Relaxed structures from a DFT study of interstitial C near the interface of SiO2 on the polar faces of 4H-SiC

They can include metastable forms and reference structures, such as a clean host or a free molecule. Learned potentials proposed many of the starting structures, and made any amorphous part.

A periodic cell (C183H16O126Si240, net moment 2 μB), relaxed in HSE06:
565
Lattice="10.6704 11.089 0 -11.524 11.089 0 -0.8096 0.6209 25.9901" pbc="T T T"
C 4.063 4.634 0.512
C 3.635 15.723 0.51
C -7.927 7.626 0.634
C 3.171 7.625 0.634
C 0.972 5.3 0.732
C -4.938 6.863 0.709
C 6.158 6.865 0.708
C -2.819 9.029 0.707
C 8.276 9.033 0.71
C -3.555 12.134 0.732
C 7.539 12.136 0.743
C -6.587 12.724 0.65
C 4.511 12.723 0.658
C 0.547 16.39 0.728
C 1.888 2.382 0.767
C -1.081 3.053 0.802
C -1.91 6.068 0.816
C 0.187 8.288 0.814
C -5.789 9.817 0.784
C 5.309 9.817 0.791
C -8.778 10.562 0.764
C 2.323 10.559 0.769
C -0.666 11.199 0.772
C 10.426 11.204 0.776
C 1.466 13.469 0.769
C -1.503 14.141 0.794
C -4.487 14.981 0.777
C 6.608 14.98 0.789
C -2.335 17.16 0.804
C -0.242 19.381 0.809
Si 2.754 5.853 1.177
Si -7.895 13.987 1.236
Si 3.205 13.987 1.242
Si 2.328 16.942 1.177
Si -6.218 8.086 1.336
Si 4.878 8.087 1.339
Si -4.058 10.325 1.272
Si 7.037 10.327 1.281
Si -4.922 13.266 1.347
Si -5.784 16.22 1.295
Si 5.312 16.219 1.3
Si 1.47 19.91 1.348
Si 0.609 3.579 1.394
Si -2.358 4.32 1.401
Si -0.223 6.584 1.447
Si -3.241 7.322 1.356
Si 1.899 8.818 1.352
Si -1.111 9.498 1.383
Si -7.06 11.044 1.362
Si 4.038 11.043 1.37
Si 1.038 11.749 1.388
Si -10.063 11.752 1.387
Si 6.173 13.265 1.361
Si 0.186 14.669 1.39
Si -2.781 15.413 1.385
Si -0.649 17.676 1.439
Si -3.667 18.412 1.352
Si -1.54 20.591 1.385
Si -1.883 12.451 1.496
Si 9.208 12.455 1.509
C 2.753 5.844 3.126
C 2.329 16.934 3.127
C -3.218 7.32 3.238
C -6.215 8.073 3.217
C 4.88 8.072 3.221
C 1.909 8.804 3.239
C -4.057 10.312 3.187
C 7.038 10.313 3.197
C -7.059 11.036 3.237
C 4.04 11.035 3.247
C -4.921 13.243 3.229
C 6.171 13.241 3.244
C -7.902 13.988 3.159
C 3.2 13.988 3.166
C -5.792 16.204 3.192
C 5.304 16.202 3.2
C -3.644 18.41 3.234
C 1.481 19.896 3.233
C 0.62 3.608 3.269
C -2.359 4.358 3.271
C -0.218 6.571 3.298
C -1.093 9.52 3.263
C -10.054 11.757 3.264
C 1.05 11.755 3.264
C -1.909 12.473 3.324
C 9.178 12.477 3.342
C 0.2 14.699 3.264
C -2.779 15.455 3.251
C -0.642 17.665 3.29
C -1.521 20.612 3.265
Si 2.342 4.128 3.818
Si 4.45 6.341 3.824
Si -4.502 8.574 3.836
Si 6.595 8.572 3.837
Si -5.347 11.517 3.847
Si -6.211 14.48 3.829
Si 4.887 14.478 3.847
Si 1.922 15.217 3.822
Si -4.082 16.685 3.85
Si 4.025 17.433 3.826
Si 0.214 1.895 3.927
Si -0.65 4.844 3.898
Si -3.657 5.597 3.858
Si 1.501 7.071 3.857
Si -1.513 7.804 3.892
Si -7.488 9.305 3.858
Si 3.61 9.307 3.869
Si 0.623 10.025 3.883
Si -2.367 10.751 3.897
Si 8.729 10.751 3.904
Si 5.748 11.518 3.866
Si -8.338 12.268 3.85
Si 2.765 12.268 3.858
Si -0.206 12.985 3.917
Si -3.204 13.728 3.861
Si 7.874 13.723 3.896
Si -1.07 15.937 3.885
Si 1.076 18.164 3.851
Si -1.939 18.894 3.889
Si 0.195 21.117 3.884
C 2.34 4.13 5.724
C -3.654 5.599 5.747
C 4.455 6.342 5.727
C -4.505 8.57 5.735
C 6.592 8.565 5.735
C -7.488 9.3 5.747
C -5.347 11.508 5.732
C -8.34 12.262 5.748
C -3.187 13.733 5.722
C -6.206 14.472 5.722
C 4.891 14.473 5.745
C 1.927 15.218 5.73
C -4.078 16.684 5.741
C 4.032 17.438 5.729
C 1.074 18.166 5.744
C 0.204 1.897 5.801
C -0.654 4.85 5.774
C 1.497 7.072 5.752
C -1.511 7.809 5.773
C 3.61 9.303 5.761
C 0.626 10.029 5.776
C -2.37 10.757 5.777
C 8.726 10.754 5.783
C 5.747 11.506 5.755
C 2.766 12.263 5.758
C -0.209 12.988 5.787
C 7.873 13.722 5.774
C -1.066 15.945 5.759
C -1.936 18.897 5.77
C 0.198 21.12 5.779
Si -4.89 13.242 6.297
Si 0.641 3.629 6.384
Si -2.369 4.363 6.374
Si 2.766 5.84 6.387
Si -0.214 6.578 6.373
Si -3.232 7.331 6.363
Si -6.209 8.073 6.374
Si 4.886 8.065 6.37
Si -9.185 8.8 6.389
Si 1.911 8.796 6.391
Si -1.084 9.533 6.398
Si -4.082 10.283 6.393
Si 7.017 10.276 6.396
Si -7.06 11.019 6.359
Si 4.043 11.025 6.39
Si -10.038 11.758 6.41
Si 1.066 11.757 6.399
Si -1.927 12.489 6.368
Si 9.154 12.484 6.389
Si 6.162 13.227 6.378
Si -7.916 13.987 6.359
Si 3.193 13.983 6.385
Si 0.225 14.721 6.372
Si -2.778 15.455 6.353
Si -5.794 16.197 6.354
Si 5.305 16.204 6.361
Si 2.342 16.937 6.381
Si -0.634 17.671 6.365
Si -3.657 18.415 6.359
Si -1.511 20.621 6.401
C -4.849 13.244 8.133
C -2.369 4.362 8.25
C -5.371 5.119 8.243
C -0.213 6.582 8.248
C -3.237 7.339 8.238
C -7.066 11.021 8.248
C -1.918 12.484 8.238
C 0.234 14.721 8.249
C -2.766 15.457 8.228
C -5.8 16.195 8.242
C -0.628 17.676 8.239
C -3.662 18.42 8.234
C 0.645 3.627 8.261
C 2.763 5.83 8.289
C -6.21 8.079 8.273
C 4.886 8.06 8.264
C -9.185 8.802 8.279
C 1.91 8.793 8.281
C -1.084 9.538 8.281
C -4.086 10.289 8.29
C 7.014 10.279 8.286
C 4.04 11.019 8.284
C -10.044 11.761 8.306
C 1.067 11.759 8.286
C 9.149 12.481 8.26
C 6.155 13.217 8.259
C -7.913 13.971 8.251
C 3.194 13.977 8.282
C 2.338 16.936 8.278
C -1.512 20.624 8.285
Si -6.544 12.765 8.705
Si -1.938 6.119 8.825
Si -1.465 14.199 8.835
Si -4.501 14.958 8.798
Si 6.561 14.95 8.834
Si -2.349 17.211 8.814
Si -1.064 3.109 8.85
Si 1.049 5.344 8.916
Si -4.936 6.841 8.89
Si -7.907 7.571 8.919
Si 3.189 7.557 8.918
Si 0.198 8.301 8.901
Si -2.803 9.053 8.903
Si -5.8 9.81 8.935
Si 5.31 9.78 8.92
Si -8.761 10.526 8.924
Si 2.341 10.519 8.913
Si -11.765 11.266 8.914
Si -0.646 11.267 8.899
Si -3.619 12.017 8.885
Si 7.445 12.006 8.915
Si 4.459 12.74 8.938
Si -9.612 13.491 8.935
Si 1.493 13.49 8.919
Si -7.49 15.67 8.93
Si 3.609 15.7 8.916
Si 0.633 16.439 8.906
Si -5.361 17.914 8.885
Si -0.225 19.391 8.901
Si -3.229 20.133 8.902
C -6.178 12.852 10.447
C -4.47 14.999 10.648
C -1.092 3.099 10.708
C -1.947 6.126 10.673
C -1.447 14.187 10.697
C 6.536 14.939 10.684
C -2.348 17.226 10.662
C 1.033 5.343 10.826
C -4.941 6.836 10.788
C -7.913 7.562 10.828
C 3.187 7.558 10.823
C 0.188 8.295 10.79
C -2.813 9.053 10.796
C 5.306 9.775 10.823
C -8.842 10.463 10.816
C 2.339 10.516 10.8
C -0.631 11.266 10.789
C -3.543 12.001 10.804
C 7.437 12.007 10.824
C -9.718 13.517 10.846
C 1.49 13.495 10.824
C 3.606 15.696 10.821
C 0.627 16.432 10.815
C -5.369 17.907 10.78
C -0.256 19.367 10.791
C -3.241 20.128 10.794
C -1.12 22.358 10.805
C -5.823 9.811 10.857
C 4.451 12.734 10.864
C -7.506 15.658 10.853
Si -2.394 4.362 11.093
Si -2.747 15.473 11.079
Si -5.338 5.096 11.389
Si -0.271 6.566 11.4
Si -3.225 7.307 11.388
Si 1.893 8.797 11.416
Si -1.087 9.546 11.39
Si -4.084 10.3 11.438
Si 7.011 10.274 11.438
Si -10.084 11.758 11.421
Si 1.066 11.759 11.403
Si -1.874 12.509 11.444
C -7.147 12.604 11.382
Si -4.712 13.315 11.4
Si 6.17 13.252 11.448
Si 0.19 14.71 11.449
Si -5.754 16.163 11.381
Si -0.687 17.645 11.396
Si -3.65 18.38 11.38
Si 1.428 19.845 11.433
Si -1.527 20.623 11.395
Si -1.532 1.424 11.454
Si 0.531 3.637 11.468
Si 2.747 5.841 11.467
Si -6.208 8.057 11.478
Si 4.896 8.052 11.461
Si 4.026 10.992 11.478
Si 3.176 13.987 11.497
Si 2.334 16.926 11.455
Si -7.216 10.831 11.653
Si -8.137 14.066 11.683
C -2.379 4.343 12.816
C -2.786 15.419 12.803
C -5.293 5.076 13.268
C -0.301 6.535 13.301
C -3.211 7.271 13.282
C 1.869 8.799 13.288
C -1.09 9.56 13.259
C -4.089 10.282 13.325
C 7.009 10.272 13.326
C -10.062 11.76 13.281
C 1.049 11.765 13.259
C -4.928 13.26 13.328
C -5.718 16.162 13.257
C -0.726 17.607 13.296
C -3.634 18.347 13.275
C 1.428 19.857 13.315
C -1.522 20.638 13.262
C -1.533 1.448 13.43
C 0.525 3.631 13.427
C 2.759 5.861 13.375
C -6.194 8.039 13.424
C 4.909 8.048 13.401
C 4.017 10.975 13.401
C -1.938 12.539 13.421
C 6.184 13.262 13.379
C 0.134 14.709 13.402
C 2.346 16.936 13.359
C -7.124 10.895 13.543
C 3.151 14.004 13.458
C -8.025 14.055 13.609
Si -3.479 5.438 13.792
Si -1.516 7.818 13.843
Si -1.338 15.869 13.84
Si -3.895 16.514 13.779
Si -1.941 18.892 13.841
Si -2.758 2.882 13.872
Si -0.932 4.799 13.853
Si -6.556 6.282 13.928
Si 4.54 6.291 13.916
Si 1.404 7.084 13.901
Si -10.498 10.031 13.893
Si 0.61 10.048 13.879
Si -2.376 10.776 13.922
Si 8.715 10.767 13.927
Si -3.176 13.962 13.861
Si 0.975 18.134 13.907
Si 0.201 1.869 14.003
Si -4.448 8.525 13.96
Si 6.654 8.517 13.956
Si 3.548 9.213 14.028
Si -5.375 11.508 13.96
Si 5.737 11.514 13.967
Si -8.392 12.225 14.025
Si 2.732 12.231 13.959
Si -0.203 12.96 13.988
Si -6.197 14.504 13.957
Si 4.914 14.497 13.958
Si 1.814 15.273 14.039
Si 2.179 4.228 14.118
Si -7.574 9.158 14.108
C -2.404 4.41 15.134
C -2.818 15.482 15.12
H 1.245 7.174 15.348
H 0.821 18.18 15.357
O 4.783 6.149 15.541
O -1.572 7.949 15.472
O -10.46 10.196 15.538
O 0.662 10.217 15.524
O -1.997 19.021 15.471
O -6.334 6.138 15.558
O -4.118 8.569 15.589
O 6.984 8.551 15.585
O 3.318 8.943 15.645
O -2.371 10.517 15.553
O 8.724 10.502 15.557
O 5.635 11.534 15.584
O -5.437 11.591 15.575
O -8.613 12.098 15.649
O 2.522 12.113 15.588
O -0.001 12.748 15.648
O -5.975 14.714 15.584
O 5.078 14.705 15.588
O 0.393 1.641 15.664
O 1.849 4.557 15.706
O -7.822 8.853 15.705
O 1.556 15.551 15.656
Si -2.621 9.01 16.122
Si -3.046 20.081 16.122
H -2.423 4.449 16.218
Si -10.042 11.61 16.244
Si 1.097 11.634 16.214
H -2.845 15.517 16.205
Si -6.358 15.987 16.507
Si 4.738 15.981 16.522
H -0.72 1.778 17.086
Si 2.364 5.162 17.122
O 2.445 6.771 17.112
Si 3.074 8.265 17.112
Si -5.319 11.847 17.149
Si 5.786 11.845 17.148
H -1.133 12.862 17.088
Si 1.952 16.176 17.105
O 1.977 17.789 17.144
Si -8.062 8.192 17.173
O 7.013 12.875 17.33
O -4.084 12.859 17.354
O -7.688 15.629 17.351
O 3.435 15.62 17.407
O -4.852 5.268 17.656
O -2.358 8.953 17.688
O -6.652 12.56 17.746
O 4.451 12.556 17.746
O -5.293 16.363 17.655
O -2.78 20.026 17.69
O -6.601 8.157 17.848
O 4.533 8.206 17.785
O -5.08 10.395 17.838
O -9.916 11.462 17.842
O 1.214 11.503 17.816
O 6.064 10.419 17.874
O -1.51 12.641 17.949
O -1.091 1.565 17.951
O -9.058 9.059 18.107
O 2.082 9.119 18.061
O 1.055 15.614 18.325
O 1.504 4.632 18.382
Si -2.919 13.246 18.396
Si 8.168 13.257 18.391
O -2.399 3.79 18.518
O -2.82 14.869 18.513
Si -5.546 9.068 18.647
Si 5.571 9.079 18.643
O -2.163 6.49 18.719
O -2.589 17.568 18.717
Si -2.721 7.999 18.935
Si 1.473 10.335 18.937
Si -3.146 19.076 18.939
O -4.33 8.082 19.041
Si -9.645 10.3 18.963
O -4.756 19.164 19.043
Si -6.997 13.31 19.143
Si 4.12 13.301 19.151
Si -5.24 5.037 19.252
O -8.56 13.694 19.274
O 2.558 13.672 19.305
Si -5.67 16.13 19.252
O -6.079 14.583 19.421
O 5.041 14.573 19.428
Si -2.42 5.083 19.494
Si -2.844 16.161 19.49
Si 1.876 3.717 19.678
H -6.292 5.932 19.721
O 0.065 10.029 19.656
Si 1.443 14.771 19.665
H -6.716 17.033 19.723
O -0.38 21.104 19.686
O -3.343 12.549 19.792
O 7.741 12.556 19.785
O -6.234 9.572 20.002
O 4.851 9.551 19.994
O -3.897 5.239 20.134
O -4.322 16.315 20.129
O 0.516 3.018 20.205
O -8.599 10.65 20.171
O 2.506 10.671 20.16
O 0.09 14.075 20.215
O -2.06 8.612 20.259
O 4.545 12.244 20.284
O -6.589 12.259 20.289
O -2.497 19.682 20.272
O -1.75 15.936 20.649
O -1.332 4.859 20.659
Si -7.052 10.772 20.679
Si 4.054 10.765 20.673
Si -1.007 9.696 20.816
Si -1.458 20.775 20.838
O 2.442 4.637 20.913
O 1.993 15.741 20.871
Si -0.53 3.607 21.304
O -1.841 10.985 21.324
O 9.226 10.976 21.327
Si -2.849 12.254 21.293
Si 8.235 12.259 21.286
Si -0.952 14.688 21.305
O -1.567 2.464 21.744
O 1.057 6.693 21.769
O -1.997 13.557 21.755
O 0.632 17.792 21.763
O -0.238 9.009 22.064
O -0.686 20.1 22.091
Si 1.649 5.242 22.196
O -6.588 10.69 22.229
O 4.512 10.681 22.225
O -4.177 12.02 22.209
O 6.911 12.033 22.209
Si 1.226 16.337 22.174
O 0.398 4.224 22.502
O -0.02 15.316 22.493
Si 0.198 7.635 22.765
Si -0.23 18.721 22.768
Si -5.474 11.53 23.07
Si 5.618 11.528 23.068
O -1.122 6.794 23.225
O -1.545 17.87 23.217
O 2.523 5.502 23.532
O 2.112 16.584 23.506
O -6.292 12.665 23.846
O 4.794 12.657 23.846
O 1.147 7.928 24.048
O -2.265 4.465 24.129
O -2.689 15.55 24.123
O 0.723 19.005 24.051
O -7.411 14.792 24.234
O 3.694 14.79 24.241
O -1.338 2.037 24.339
O -6.021 5.996 24.322
O -7.161 8.187 24.285
O -4.42 8.248 24.298
O 3.935 8.186 24.281
O -8.72 10.116 24.345
O 2.389 10.12 24.349
O -4.931 10.651 24.3
O 6.165 10.653 24.298
O 0.005 11.243 24.348
O -11.098 11.255 24.348
O -1.752 13.121 24.337
O -6.45 17.085 24.323
O -4.847 19.339 24.299
O -2.385 10.38 24.352
O -8.893 12.67 24.375
O 2.2 12.675 24.385
O -2.814 21.472 24.356
Si -1.503 5.879 24.493
Si -1.927 16.963 24.489
Si -7.844 16.265 24.62
Si 3.254 16.265 24.613
Si -5.778 7.517 24.833
Si 5.318 7.518 24.832
Si -8.656 8.563 24.776
Si 2.442 8.566 24.776
Si -3.78 9.675 24.844
Si 7.315 9.678 24.846
Si -7.444 13.296 24.757
Si 3.653 13.295 24.765
Si -9.598 11.324 24.914
Si 1.503 11.323 24.919
Si -1.458 11.627 24.902
Si 9.632 11.633 24.905
Si -2.299 3.125 25.07
Si -2.717 14.21 25.063
O -0.097 5.668 25.312
O -4.065 13.23 25.348
O -0.52 16.754 25.308
O -2.539 6.766 25.375
O 7.023 13.234 25.358
O -2.96 17.861 25.364
H 0.993 3.011 25.664
H -0.641 8.862 25.71
H -6.629 10.446 25.682
H 4.47 10.45 25.689
H 0.576 14.097 25.665
H -5.268 15.592 25.673
H 5.829 15.587 25.685
H -1.073 19.96 25.705
